Relaxed structures from a DFT study of S substituting for Al at the coincidence interface of Al3Sc(111) with N-terminated WC-type TaN(0001)

They can include metastable forms and reference structures, such as a clean host or a free molecule. Learned potentials proposed many of the starting structures, and made any amorphous part.

A periodic cell (Al53N48SSc18Ta36), relaxed in r2SCAN with the first 36 atoms held:
156
Lattice="8.6688 5.0049 0 -8.6688 5.0049 0 -2.8896 1.6683 22.9648" pbc="T T T"
Ta -2.89 1.668 19.296
Ta -7.229 4.173 19.303
Ta -4.33 4.173 19.303
Ta -1.45 4.173 19.303
Ta 1.45 4.173 19.303
Ta -8.669 6.667 19.303
Ta -5.779 6.673 19.296
Ta -2.89 6.667 19.303
Ta 0 6.673 19.296
Ta 2.89 6.667 19.303
Ta -4.339 9.178 19.303
Ta -1.44 9.178 19.303
N -5.779 3.336 20.667
N -2.89 3.285 20.737
N 0 3.336 20.667
N -10.158 5.864 20.737
N -7.18 5.864 20.737
N -4.378 5.864 20.737
N -1.401 5.864 20.737
N 1.401 5.864 20.737
N 4.379 5.864 20.737
N -5.779 8.29 20.737
N -2.89 8.341 20.667
N 0 8.29 20.737
Al -4.363 2.518 21.874
Al -1.417 2.518 21.874
Al -5.779 4.972 21.874
Al 0 4.972 21.874
Al -7.252 7.523 21.874
Al -4.307 7.523 21.874
Al -1.473 7.523 21.874
Al 1.473 7.523 21.874
Al -2.89 9.977 21.874
Sc -8.669 5.004 22.115
Sc -2.89 5.004 22.115
Sc 2.89 5.004 22.115
Sc -5.777 6.67 1.305
Sc 0.004 6.671 1.309
Sc 5.781 6.669 1.309
Al 0.003 1.63 1.411
Al -7.247 4.184 1.416
Al -4.311 4.18 1.422
Al -1.474 4.187 1.407
Al 1.476 4.185 1.413
Al 4.311 4.185 1.413
Al -2.885 6.644 1.418
Al 2.895 6.645 1.421
Al -1.418 9.184 1.419
Al -1.457 2.49 3.718
Al 1.467 2.489 3.723
Al -5.768 4.998 3.731
Sc -2.878 4.997 3.747
Al 0.003 5.019 3.72
Al 5.778 5.001 3.744
Al -4.322 7.498 3.731
Al 1.448 7.509 3.742
Sc 2.893 5.001 3.75
Al -1.428 7.499 3.753
Al 4.347 7.495 3.751
Sc 0.003 10.007 3.75
Al -2.89 3.323 6.108
Sc -0.018 3.346 6.051
Al 2.898 3.317 6.076
Al -7.204 5.838 6.076
Al -4.324 5.83 6.064
Al -1.432 5.844 6.104
Al 4.331 5.823 6.123
Al 7.186 5.841 6.058
Al 1.421 5.871 6.058
Al 0.011 8.349 6.121
Sc -5.768 3.334 6.156
Sc -2.882 8.334 6.156
Al -0.019 1.623 8.286
Al 1.472 4.206 8.292
Sc -5.679 6.616 8.392
Sc -2.864 1.661 8.488
Al -4.305 4.133 8.485
Al -1.384 4.134 8.525
Al 4.379 4.159 8.513
Al -2.842 6.667 8.483
Sc 0.017 6.65 8.488
Al 2.906 6.662 8.539
Al 1.478 9.141 8.514
Al -1.424 9.167 8.539
S 1.368 2.538 9.976
Sc 2.809 4.866 10.793
Sc -2.924 5.026 10.756
Sc -8.588 5.148 10.792
Al 5.793 5.083 10.934
Al 4.365 7.442 10.932
Al -1.37 7.516 10.932
Al 1.384 7.458 10.934
Al -1.483 2.564 10.99
Al -5.806 5.008 11.011
Al -0.07 5.009 10.988
Al -4.352 7.53 11.011
N 2.888 8.306 11.999
N -2.859 8.362 11.998
N -2.92 3.317 12.111
N -0.119 3.406 12.139
N 1.401 5.836 12.097
N 4.348 5.842 12.086
N -10.132 5.881 12.096
N -4.383 5.869 12.1
N -1.441 5.877 12.111
N 0.006 8.329 12.086
N -7.168 5.77 12.193
N -5.692 8.329 12.191
Ta -2.891 1.671 13.522
Ta -4.339 4.17 13.508
Ta -1.475 4.189 13.534
Ta 1.443 4.15 13.478
Ta -8.651 6.686 13.478
Ta -5.787 6.678 13.514
Ta -2.89 6.679 13.508
Ta -0.003 6.674 13.523
Ta 2.888 6.655 13.501
Ta -4.317 9.187 13.522
Ta -1.43 9.188 13.501
Ta 1.444 9.156 13.523
N -2.9 3.338 14.974
N -0.005 3.34 14.955
N -10.105 5.842 14.961
N -7.227 5.833 14.965
N -4.332 5.838 14.969
N -1.451 5.848 14.974
N 1.447 5.83 14.961
N 4.33 5.841 14.969
N -5.775 8.348 14.964
N -2.88 8.344 14.965
N -0.004 8.345 14.97
N 2.893 8.333 14.965
Ta -2.889 1.669 16.409
Ta -4.337 4.171 16.407
Ta -1.447 4.172 16.41
Ta 1.444 4.17 16.399
Ta -8.669 6.674 16.399
Ta -5.78 6.674 16.406
Ta -2.891 6.676 16.407
Ta 0 6.673 16.409
Ta 2.888 6.672 16.404
Ta -4.333 9.177 16.407
Ta -1.444 9.178 16.404
Ta 1.445 9.174 16.408
N 0.001 3.336 17.848
N -2.891 3.339 17.855
N -10.11 5.838 17.853
N -7.228 5.838 17.853
N -4.333 5.838 17.855
N -1.448 5.839 17.855
N 1.447 5.836 17.853
N 4.332 5.838 17.855
N -5.78 8.345 17.853
N -2.889 8.342 17.85
N -0.001 8.344 17.855
N 2.889 8.34 17.85

A periodic cell (Al53N48SSc18Ta36), relaxed in r2SCAN with the first 36 atoms held:
156
Lattice="8.6688 5.0049 0 -8.6688 5.0049 0 -2.8896 1.6683 22.9648" pbc="T T T"
Ta -2.89 1.668 19.296
Ta -7.229 4.173 19.303
Ta -4.33 4.173 19.303
Ta -1.45 4.173 19.303
Ta 1.45 4.173 19.303
Ta -8.669 6.667 19.303
Ta -5.779 6.673 19.296
Ta -2.89 6.667 19.303
Ta 0 6.673 19.296
Ta 2.89 6.667 19.303
Ta -4.339 9.178 19.303
Ta -1.44 9.178 19.303
N -5.779 3.336 20.667
N -2.89 3.285 20.737
N 0 3.336 20.667
N -10.158 5.864 20.737
N -7.18 5.864 20.737
N -4.378 5.864 20.737
N -1.401 5.864 20.737
N 1.401 5.864 20.737
N 4.379 5.864 20.737
N -5.779 8.29 20.737
N -2.89 8.341 20.667
N 0 8.29 20.737
Al -4.363 2.518 21.874
Al -1.417 2.518 21.874
Al -5.779 4.972 21.874
Al 0 4.972 21.874
Al -7.252 7.523 21.874
Al -4.307 7.523 21.874
Al -1.473 7.523 21.874
Al 1.473 7.523 21.874
Al -2.89 9.977 21.874
Sc -8.669 5.004 22.115
Sc -2.89 5.004 22.115
Sc 2.89 5.004 22.115
Sc -2.923 1.687 1.318
Sc -5.81 6.69 1.309
Sc -0.034 6.69 1.318
Al -0.03 1.663 1.44
Al -4.348 4.201 1.43
Al -1.496 4.2 1.427
Al 1.431 4.198 1.442
Al 4.279 4.204 1.426
Al -2.922 6.665 1.427
Al 2.854 6.659 1.43
Al -1.45 9.214 1.43
Al 1.387 9.207 1.424
Sc -2.95 5.037 3.747
Al -4.366 2.522 3.769
Al -1.485 2.536 3.774
Al 1.401 2.526 3.769
Al -5.834 5.045 3.755
Al -0.05 5.02 3.776
Sc 2.843 5.033 3.78
Al 5.735 5.045 3.763
Al -4.397 7.532 3.753
Al -1.48 7.521 3.769
Al 1.388 7.524 3.761
Sc -0.05 10.034 3.78
Al -1.495 0.896 6.143
Al 2.844 3.348 6.108
Al -2.97 3.384 6.089
Al 1.367 5.849 6.144
Al -7.259 5.872 6.108
Al -4.399 5.874 6.101
Al -1.525 5.88 6.091
Al 4.3 5.872 6.138
Al -0.047 8.358 6.14
Sc -2.929 8.388 6.158
Sc 2.83 8.353 6.158
Sc -0.081 3.383 6.265
Al 0.029 1.599 8.544
Sc -2.877 1.785 8.483
Al -4.483 4.189 8.502
Al 1.522 4.181 8.544
Al 4.348 4.211 8.521
Sc -0.092 6.604 8.482
Sc -5.824 6.7 8.48
Al 2.859 6.701 8.527
Al -2.977 6.793 8.503
Al 1.417 9.147 8.521
Al -1.486 9.191 8.53
S -1.247 4.059 9.101
Sc -2.899 5.011 10.738
Sc 2.904 5.014 10.768
Sc 0.001 9.995 10.77
Al -4.289 2.477 10.916
Al 1.483 2.483 10.914
Al 5.788 5.042 10.902
Al -5.792 5.059 10.918
Al -4.386 7.494 10.919
Al -1.4 7.484 10.916
Al 1.417 7.484 10.901
Al -1.456 2.417 10.969
Al 0.069 5.058 10.969
N -5.766 3.337 12.01
N 0.008 3.333 12.003
N -2.882 8.332 12.011
N -2.867 3.301 12.089
N -1.401 5.839 12.088
N -7.188 5.854 12.11
N -4.356 5.853 12.089
N 1.436 5.863 12.127
N 4.383 5.858 12.109
N -5.773 8.306 12.11
N 0.008 8.292 12.109
N -1.469 10.841 12.128
Ta -2.88 1.664 13.523
Ta -7.217 4.166 13.497
Ta -4.321 4.169 13.493
Ta -1.439 4.168 13.496
Ta 1.46 4.167 13.505
Ta -8.658 6.662 13.505
Ta -5.77 6.669 13.518
Ta -2.881 6.663 13.493
Ta 0.009 6.668 13.522
Ta 2.902 6.669 13.502
Ta -4.327 9.172 13.497
Ta -1.435 9.168 13.502
N -5.771 3.334 14.949
N 0.007 3.333 14.949
N -2.883 8.336 14.949
N -2.882 3.34 14.956
N -7.22 5.831 14.958
N -4.322 5.832 14.954
N -1.443 5.831 14.956
N 1.458 5.833 14.96
N 4.337 5.833 14.959
N -5.771 8.342 14.958
N 0.007 8.342 14.959
N -1.433 10.836 14.961
Ta -2.885 1.666 16.407
Ta -7.219 4.167 16.401
Ta -4.33 4.168 16.4
Ta -1.44 4.168 16.401
Ta 1.449 4.168 16.403
Ta -8.664 6.67 16.403
Ta -5.774 6.67 16.406
Ta -2.885 6.67 16.4
Ta 0.004 6.67 16.407
Ta 2.895 6.671 16.402
Ta -4.329 9.172 16.401
Ta -1.44 9.172 16.402
N -5.776 3.335 17.845
N -2.887 3.338 17.849
N 0.003 3.335 17.846
N -4.329 5.836 17.849
N -1.445 5.836 17.85
N -5.776 8.343 17.85
N -2.887 8.339 17.845
N -10.109 5.836 17.85
N -7.224 5.836 17.85
N 1.45 5.836 17.85
N 4.335 5.836 17.85
N 0.003 8.343 17.85

A slab (Al53N48SSc18Ta36), relaxed in r2SCAN with the first 36 atoms held:
156
Lattice="8.6688 5.0049 0 -8.6688 5.0049 0 0 0 34.59" pbc="T T F"
Ta 0 1.662 13.432
Ta -7.229 4.173 13.432
Ta -4.33 4.173 13.432
Ta -1.45 4.173 13.432
Ta 1.45 4.173 13.432
Ta 4.33 4.173 13.432
Ta 7.229 4.173 13.432
Ta -5.779 6.672 13.426
Ta -2.89 6.667 13.432
Ta 0 6.672 13.426
Ta 2.89 6.667 13.432
Ta 5.779 6.672 13.426
N -5.779 3.336 14.796
N 0 3.336 14.796
N 5.779 3.336 14.796
N -1.489 0.859 14.867
N 1.489 0.859 14.867
N -2.89 3.285 14.867
N 2.89 3.285 14.867
N -4.378 5.864 14.867
N -1.401 5.864 14.867
N 1.401 5.864 14.867
N 4.379 5.864 14.867
N 0 8.29 14.867
Al -4.363 2.518 16.003
Al -1.417 2.518 16.003
Al 1.417 2.518 16.003
Al 4.362 2.518 16.003
Al -5.779 4.972 16.003
Al 0 4.972 16.003
Al 5.779 4.972 16.003
Al -1.473 7.523 16.003
Al 1.473 7.523 16.003
Sc 0 -0.001 16.244
Sc -2.89 5.004 16.244
Sc 2.89 5.004 16.244
N -1.449 0.842 6.5
N 1.441 0.842 6.499
N -5.783 3.344 6.499
N -2.893 3.344 6.499
N -0.004 3.344 6.499
N 2.886 3.344 6.499
N 5.776 3.344 6.499
N -4.338 5.847 6.499
N -1.448 5.847 6.499
N 1.441 5.847 6.5
N 4.331 5.847 6.499
N -0.004 8.349 6.499
Ta -2.889 1.667 7.559
Ta 0.001 1.667 7.557
Ta -4.333 4.169 7.557
Ta -1.444 4.169 7.557
Ta 1.446 4.169 7.557
Ta 4.335 4.169 7.557
Ta -5.778 6.672 7.559
Ta -2.889 6.672 7.557
Ta 0.001 6.672 7.559
Ta 2.891 6.672 7.557
Ta -1.444 9.174 7.557
Ta 1.446 9.174 7.557
N -2.889 3.334 9.134
N 0.001 3.334 9.134
N 2.891 3.334 9.134
N -7.223 5.837 9.134
N -4.333 5.837 9.134
N -1.444 5.837 9.134
N 1.446 5.837 9.135
N 4.335 5.837 9.134
N 7.225 5.837 9.134
N -2.888 8.339 9.134
N 0.001 8.339 9.134
N 2.891 8.339 9.134
Ta -2.89 1.667 10.534
Ta 0 1.668 10.534
Ta 2.89 1.667 10.534
Ta -7.224 4.17 10.534
Ta -4.334 4.17 10.534
Ta -1.445 4.17 10.534
Ta 1.445 4.17 10.534
Ta 4.335 4.17 10.534
Ta 7.224 4.17 10.534
Ta -2.889 6.673 10.534
Ta 0 6.672 10.535
Ta 2.89 6.673 10.534
N -1.442 0.832 11.995
N -5.779 3.336 11.99
N -2.889 3.338 11.995
N 0 3.336 11.99
N 2.89 3.338 11.995
N -7.226 5.837 11.995
N -4.332 5.837 11.995
N -1.447 5.837 11.995
N 1.448 5.837 11.995
N 4.332 5.837 11.995
N -2.889 8.341 11.99
N 0 8.343 11.995
Sc -5.78 3.336 18.415
Sc -0.002 3.337 18.42
Sc 5.778 3.337 18.414
Al -1.471 0.851 18.528
Al 1.466 0.852 18.528
Al -2.892 3.305 18.525
Al 2.885 3.308 18.527
Al -4.364 5.857 18.527
Al -1.42 5.857 18.525
Al 1.419 5.855 18.529
Al 4.355 5.856 18.528
Al -0.003 8.311 18.524
Al -0.006 1.685 20.87
Sc 2.879 1.675 20.87
Al -7.227 4.174 20.86
Al -4.348 4.168 20.861
Al -1.438 4.168 20.864
Al 1.428 4.169 20.869
Al 4.33 4.172 20.86
Al 7.217 4.176 20.857
Al -2.893 6.688 20.861
Sc -0.002 6.678 20.866
Al 2.883 6.678 20.859
Sc 5.774 6.674 20.867
Sc -0.006 0.005 23.238
Al -4.337 2.504 23.237
Al -1.438 2.515 23.234
Al 4.332 2.513 23.224
Al -5.788 5.003 23.224
Sc -2.898 5.012 23.219
Al -0.004 4.996 23.235
Sc 2.885 5.012 23.24
Al 5.775 5.011 23.24
Al -1.444 7.51 23.24
Al 1.439 7.51 23.236
Al 1.429 2.514 23.261
Al -1.415 0.832 25.644
Al 1.436 0.837 25.616
Al -2.93 3.346 25.58
Al 2.886 3.351 25.617
Sc 5.771 3.352 25.557
Al -4.311 5.827 25.595
Al 1.465 5.822 25.645
Al -1.47 5.874 25.584
Sc 2.877 8.347 25.554
Sc -0.052 3.37 25.686
Al 4.308 5.825 25.68
Al 0.002 8.38 25.682
Sc -5.668 6.616 27.895
Sc -2.746 1.77 27.953
Al -4.349 4.157 28.05
Sc -0.013 6.507 27.954
Al 0.185 1.489 28.059
Al 1.698 4.107 28.065
Al 4.454 4.197 28.136
Al 2.945 6.615 28.128
Al -2.881 6.701 28.053
Al 1.485 9.067 28.138
Al -1.361 9.166 28.131
S -0.698 3.747 28.358

A slab (Al53N48SSc18Ta36), relaxed in r2SCAN with the first 36 atoms held:
156
Lattice="8.6688 5.0049 0 -8.6688 5.0049 0 0 0 34.59" pbc="T T F"
Ta 0 1.662 13.432
Ta -7.229 4.173 13.432
Ta -4.33 4.173 13.432
Ta -1.45 4.173 13.432
Ta 1.45 4.173 13.432
Ta 4.33 4.173 13.432
Ta 7.229 4.173 13.432
Ta -5.779 6.672 13.426
Ta -2.89 6.667 13.432
Ta 0 6.672 13.426
Ta 2.89 6.667 13.432
Ta 5.779 6.672 13.426
N -5.779 3.336 14.796
N 0 3.336 14.796
N 5.779 3.336 14.796
N -1.489 0.859 14.867
N 1.489 0.859 14.867
N -2.89 3.285 14.867
N 2.89 3.285 14.867
N -4.378 5.864 14.867
N -1.401 5.864 14.867
N 1.401 5.864 14.867
N 4.379 5.864 14.867
N 0 8.29 14.867
Al -4.363 2.518 16.003
Al -1.417 2.518 16.003
Al 1.417 2.518 16.003
Al 4.362 2.518 16.003
Al -5.779 4.972 16.003
Al 0 4.972 16.003
Al 5.779 4.972 16.003
Al -1.473 7.523 16.003
Al 1.473 7.523 16.003
Sc 0 -0.001 16.244
Sc -2.89 5.004 16.244
Sc 2.89 5.004 16.244
S 0.852 3.828 5.052
N 0.019 3.35 6.343
N -1.434 0.864 6.499
N 1.453 0.881 6.486
N -2.863 3.336 6.5
N 2.948 3.297 6.486
N -5.794 3.355 6.497
N -4.32 5.837 6.502
N -1.403 5.825 6.486
N 4.33 5.841 6.484
N 1.439 5.912 6.485
N -2.882 8.327 6.498
N 0.002 8.36 6.502
Ta -2.869 6.65 7.548
Ta -5.78 6.665 7.547
Ta -0.007 6.675 7.546
Ta 5.777 6.67 7.548
Ta -0.013 1.645 7.609
Ta -7.233 4.198 7.55
Ta -4.325 4.165 7.554
Ta -1.47 4.169 7.611
Ta 1.481 4.192 7.587
Ta 4.345 4.185 7.56
Ta 7.225 4.18 7.555
Ta 2.908 6.675 7.561
N -1.438 0.83 9.142
N -2.889 3.341 9.142
N 0.01 3.341 9.091
N 2.881 3.347 9.126
N 5.78 3.338 9.128
N -7.232 5.83 9.137
N -4.336 5.836 9.137
N -1.455 5.833 9.137
N 1.451 5.823 9.126
N 4.335 5.837 9.138
N -0.002 8.338 9.137
N 2.893 8.338 9.129
Ta -2.888 1.669 10.534
Ta 0.002 1.668 10.536
Ta 2.888 1.668 10.531
Ta -4.336 4.172 10.536
Ta -1.443 4.171 10.536
Ta 1.444 4.169 10.536
Ta 4.335 4.171 10.533
Ta -2.893 6.674 10.532
Ta 0 6.671 10.531
Ta 2.891 6.672 10.534
Ta -1.444 9.173 10.536
Ta 1.445 9.171 10.533
N -1.442 0.832 11.995
N -2.889 3.339 11.995
N 0.001 3.336 11.992
N 2.89 3.338 11.995
N 5.779 3.336 11.99
N -7.226 5.837 11.994
N -4.332 5.838 11.994
N -1.447 5.837 11.994
N 1.447 5.837 11.995
N 4.332 5.837 11.993
N 0.001 8.342 11.995
N 2.89 8.341 11.99
Sc 0.001 3.334 18.419
Sc -2.889 8.339 18.414
Sc 2.891 8.339 18.414
Al -1.468 0.848 18.529
Al 1.472 0.849 18.526
Al -2.89 3.305 18.526
Al 2.89 3.301 18.524
Al -4.356 5.851 18.534
Al -1.421 5.852 18.528
Al 1.422 5.852 18.529
Al 4.36 5.854 18.526
Al -0.001 8.306 18.522
Sc -2.89 1.67 20.866
Al -0.003 1.68 20.867
Sc 2.884 1.671 20.87
Al -4.341 4.166 20.864
Al -1.441 4.168 20.867
Al 1.434 4.168 20.866
Al 4.336 4.171 20.856
Al 7.217 4.168 20.858
Al -2.889 6.683 20.865
Sc -0.001 6.672 20.867
Al 2.889 6.681 20.861
Al 1.446 9.174 20.856
Al -4.328 2.504 23.237
Al -1.438 2.513 23.241
Al 1.436 2.509 23.25
Al 4.338 2.515 23.219
Al -5.786 4.997 23.22
Sc -2.898 5.012 23.242
Al -0.003 4.996 23.244
Sc 2.889 5.013 23.235
Al 5.778 5.005 23.226
Sc 8.664 5.005 23.234
Al -1.442 7.504 23.238
Al 1.445 7.51 23.224
Sc 5.779 3.352 25.546
Sc 2.878 8.337 25.544
Al -1.435 0.842 25.629
Sc -0.012 3.347 25.647
Al -2.906 3.376 25.639
Al 2.903 3.37 25.615
Al -7.242 5.816 25.615
Al -4.34 5.843 25.606
Al -1.485 5.836 25.645
Al 1.444 5.83 25.629
Al 4.304 5.827 25.654
Al -0.002 8.381 25.653
Sc -2.844 1.707 27.944
Sc -0.006 6.624 27.945
Sc -5.763 6.67 27.908
Al 0.061 1.493 27.98
Al -4.372 4.193 28.031
Al 1.632 4.213 27.982
Al -2.923 6.703 28.036
Al 4.368 4.192 28.085
Al 2.926 6.674 28.109
Al 1.446 9.143 28.089
Al -1.422 9.152 28.109

A slab (Al53N48SSc18Ta36), relaxed in r2SCAN with the first 36 atoms held:
156
Lattice="8.6688 5.0049 0 -8.6688 5.0049 0 0 0 34.59" pbc="T T F"
Ta 0 1.662 13.432
Ta -7.229 4.173 13.432
Ta -4.33 4.173 13.432
Ta -1.45 4.173 13.432
Ta 1.45 4.173 13.432
Ta 4.33 4.173 13.432
Ta 7.229 4.173 13.432
Ta -5.779 6.672 13.426
Ta -2.89 6.667 13.432
Ta 0 6.672 13.426
Ta 2.89 6.667 13.432
Ta 5.779 6.672 13.426
N -5.779 3.336 14.796
N 0 3.336 14.796
N 5.779 3.336 14.796
N -1.489 0.859 14.867
N 1.489 0.859 14.867
N -2.89 3.285 14.867
N 2.89 3.285 14.867
N -4.378 5.864 14.867
N -1.401 5.864 14.867
N 1.401 5.864 14.867
N 4.379 5.864 14.867
N 0 8.29 14.867
Al -4.363 2.518 16.003
Al -1.417 2.518 16.003
Al 1.417 2.518 16.003
Al 4.362 2.518 16.003
Al -5.779 4.972 16.003
Al 0 4.972 16.003
Al 5.779 4.972 16.003
Al -1.473 7.523 16.003
Al 1.473 7.523 16.003
Sc 0 -0.001 16.244
Sc -2.89 5.004 16.244
Sc 2.89 5.004 16.244
S 0.001 1.668 3.331
Ta 0.001 1.669 5.517
N 0.001 3.414 6.366
N -7.159 5.804 6.369
N 7.16 5.803 6.369
N -2.847 3.314 6.524
N 2.85 3.314 6.523
N -5.8 3.356 6.547
N 5.803 3.356 6.547
N -1.438 5.812 6.547
N 1.441 5.812 6.547
N 4.362 5.85 6.548
N -4.36 5.851 6.548
N 0.001 8.388 6.523
Ta -4.291 4.146 7.576
Ta -1.382 4.146 7.582
Ta 1.384 4.146 7.582
Ta 4.293 4.146 7.576
Ta -7.213 4.238 7.583
Ta 7.216 4.238 7.582
Ta -5.83 6.633 7.585
Ta 5.831 6.633 7.585
Ta -2.888 6.673 7.57
Ta 0.001 6.724 7.577
Ta 2.891 6.673 7.571
N -5.764 3.329 9.148
N -2.883 3.333 9.132
N 2.885 3.333 9.132
N 5.767 3.329 9.148
N -4.319 5.831 9.149
N 4.321 5.831 9.149
N -1.444 5.855 9.148
N 1.447 5.854 9.148
N 0.001 8.348 9.131
N 0.001 3.435 9.151
N -7.137 5.789 9.154
N 7.14 5.789 9.153
Ta 0.001 1.669 10.418
Ta -7.214 4.172 10.54
Ta -4.328 4.167 10.547
Ta -1.437 4.178 10.54
Ta 1.439 4.178 10.54
Ta 4.329 4.167 10.547
Ta 7.215 4.173 10.54
Ta -5.775 6.664 10.541
Ta -2.889 6.673 10.544
Ta 0.001 6.68 10.547
Ta 2.89 6.673 10.544
Ta 5.777 6.664 10.541
N -1.435 0.836 11.984
N 1.436 0.836 11.983
N -5.777 3.337 11.997
N -2.887 3.337 12.004
N 0 3.328 11.978
N 2.888 3.337 12.004
N 5.778 3.337 11.997
N -4.331 5.835 12.002
N -1.445 5.838 12.002
N 1.446 5.838 12.002
N 4.332 5.835 12.002
N 0 8.346 12.004
Sc 0 3.335 18.421
Sc -2.889 8.34 18.416
Sc 2.89 8.339 18.416
Al -1.469 0.849 18.53
Al 1.472 0.85 18.527
Al -2.891 3.305 18.527
Al 2.889 3.301 18.525
Al -4.356 5.852 18.535
Al -1.421 5.854 18.529
Al 1.421 5.853 18.53
Al 4.36 5.855 18.526
Al -0.001 8.306 18.523
Sc -2.89 1.671 20.867
Al -0.004 1.681 20.869
Sc 2.884 1.671 20.871
Al -7.223 4.17 20.857
Al -4.342 4.167 20.866
Al -1.442 4.169 20.868
Al 1.433 4.169 20.868
Al 4.336 4.171 20.857
Al 7.216 4.169 20.86
Al -2.889 6.684 20.866
Sc -0.002 6.672 20.868
Al 2.888 6.682 20.862
Al -4.328 2.504 23.239
Al -1.438 2.513 23.242
Al 4.338 2.516 23.221
Al -5.786 4.997 23.222
Sc -2.898 5.013 23.243
Al -0.003 4.997 23.245
Sc 2.888 5.013 23.235
Al 5.777 5.006 23.228
Sc 8.664 5.005 23.235
Al -1.442 7.505 23.24
Al 1.444 7.51 23.225
Al 1.436 2.509 23.251
Sc 5.779 3.352 25.548
Sc 2.878 8.337 25.546
Al -1.435 0.843 25.63
Sc -0.012 3.347 25.648
Al -2.907 3.376 25.64
Al 2.903 3.371 25.616
Al -7.242 5.816 25.616
Al -4.34 5.843 25.607
Al -1.485 5.836 25.647
Al 1.444 5.83 25.63
Al 4.304 5.827 25.655
Al -0.002 8.382 25.655
Sc -2.845 1.708 27.945
Sc -0.006 6.624 27.946
Sc -5.763 6.67 27.909
Al 0.061 1.493 27.98
Al -4.372 4.194 28.032
Al 1.632 4.213 27.983
Al -2.923 6.703 28.037
Al 4.367 4.192 28.086
Al 2.926 6.674 28.111
Al 1.446 9.144 28.09
Al -1.422 9.152 28.11
